Relaxed structures: MoS2 on Mo0.25W0.75Se2

In the stack, the two sheets are strained by up to about 3% to share a cell.

The stack (Mo16S26Se24W9), relaxed in r2SCAN+rVV10:
75
Lattice="11.4486 0 0 5.7243 9.9148 0 0 0 23.914" pbc="T T F"
Se 1.909 0 6.999
Se 7.632 0 7.003
Se 4.77 1.652 6.999
Se 10.494 1.653 6.999
Se 1.908 3.305 7.003
Se 7.633 3.305 7
Se 4.77 4.958 6.999
Se 10.494 4.957 7
Se 7.633 6.61 7.003
Se 13.357 6.61 7
Se 4.77 8.262 6.999
Se 10.494 8.263 6.999
Mo -0.001 0 8.663
W 5.717 0.001 8.665
W 2.866 1.648 8.665
W 8.589 1.658 8.665
Mo 5.725 3.305 8.665
W 11.441 3.305 8.666
W 2.866 4.963 8.666
W 8.591 4.951 8.666
W 5.718 6.609 8.665
Mo 11.449 6.61 8.666
W 8.591 8.269 8.665
W 14.314 8.256 8.665
Se 1.908 0.003 10.326
Se 4.77 1.655 10.333
Se 10.49 1.652 10.33
Se 7.633 3.304 10.334
Se 13.354 3.306 10.329
Se 4.772 4.956 10.332
Se 10.494 4.958 10.334
Se 7.636 6.61 10.325
Se 13.358 6.608 10.334
Se 4.77 8.258 10.327
Se 10.496 8.266 10.332
Se 13.356 9.914 10.329
S 5.155 0.421 13.801
S 8.237 1.189 13.8
S 11.322 1.951 13.804
S 2.954 2.711 13.802
S 6.034 3.475 13.8
S 9.116 4.238 13.8
S 12.199 5.001 13.799
S 3.83 5.765 13.801
S 6.911 6.525 13.805
S 9.996 7.285 13.802
S 13.079 8.051 13.8
S 16.161 8.817 13.807
S 7.796 9.574 13.809
Mo 0.31 0.17 15.36
Mo 3.393 0.932 15.359
Mo 6.475 1.695 15.357
Mo 9.557 2.458 15.358
Mo 12.64 3.221 15.358
Mo 4.273 3.984 15.357
Mo 7.355 4.746 15.358
Mo 10.438 5.508 15.358
Mo 13.519 6.272 15.358
Mo 5.153 7.034 15.359
Mo 8.236 7.796 15.36
Mo 11.318 8.559 15.358
Mo 14.4 9.323 15.359
S 5.154 0.424 16.914
S 8.236 1.188 16.913
S 11.319 1.949 16.914
S 2.952 2.712 16.914
S 6.035 3.475 16.914
S 9.116 4.237 16.914
S 12.199 5.001 16.914
S 3.832 5.763 16.914
S 6.915 6.525 16.914
S 9.997 7.288 16.914
S 13.079 8.05 16.914
S 16.163 8.814 16.915
S 7.795 9.576 16.915
